Relaxed point defects in Hf3Ta3N8 (P-6)

Each is one defect in a periodic cell, named by the atoms that it adds and removes. Nearby atoms may have rearranged, and its site needn't be the most stable one. Unless it was free, the lattice is the bulk crystal's, which may come from another functional.

One interstitial He atom (HeHf12N32Ta12), relaxed in r2SCAN with the lattice free:
57
Lattice="-4.1835 7.2444 3.1878 -4.2325 -7.272 3.1865 8.4146 0.0288 6.3726" pbc="T T T"
N -1.44 -2.119 1.585
N -1.089 2.673 1.585
N -3.097 0.162 3.114
Hf -2.396 2.177 3.146
N -2.404 -4.641 3.195
Hf -0.692 -3.252 3.205
N -2.753 4.407 3.213
Ta -1.617 5.054 4.734
N 0.03 -4.858 4.757
Ta -3.432 -3.68 4.772
Ta -5.782 -2.449 4.771
Ta 2.423 -2.409 4.778
N -1.696 -2.236 4.767
Ta -3.245 -0.965 4.781
N -5.333 -0.488 4.775
N 2.952 -0.483 4.771
N -1.029 2.233 4.778
N -4.138 2.371 4.795
Ta 0.671 3.113 4.771
N 0.125 4.777 6.067
Hf 3.187 1.008 6.338
N -2.763 4.413 6.285
Hf -1.061 -6.259 6.395
Hf 1.752 -5.078 6.385
N -2.407 -4.636 6.35
Hf -0.701 -3.258 6.35
N -3.087 0.172 6.444
N 5.302 0.197 6.376
Hf -5.236 0.989 6.365
Hf -2.415 2.174 6.364
N 1.826 2.624 6.383
Hf 3.54 4.012 6.395
N 1.415 -2.837 6.454
N -4.169 -2.508 6.664
N 4.302 -2.458 6.671
N 0.029 -4.866 7.942
Ta 5.36 -1.098 7.904
N 3.156 -4.99 7.958
Ta 4.858 -4.121 7.967
Ta 2.561 -2.188 8.002
N -1.438 -2.112 7.962
Ta -3.062 -1.137 8.013
N -5.757 -0.3 7.961
N 2.647 -0.271 7.959
N 4.267 2.401 7.981
N -1.141 2.786 7.966
Ta 0.786 3.525 7.96
N 2.544 5.004 7.965
Ta 0.833 6.132 7.952
N 4.24 -2.478 9.253
N 1.424 -2.843 9.521
N -3.109 0.176 9.533
N 1.824 2.623 9.547
Hf 3.544 4.021 9.518
Hf 1.776 -5.076 9.575
He 0.076 -0.068 9.628
Hf 3.191 1.013 9.555
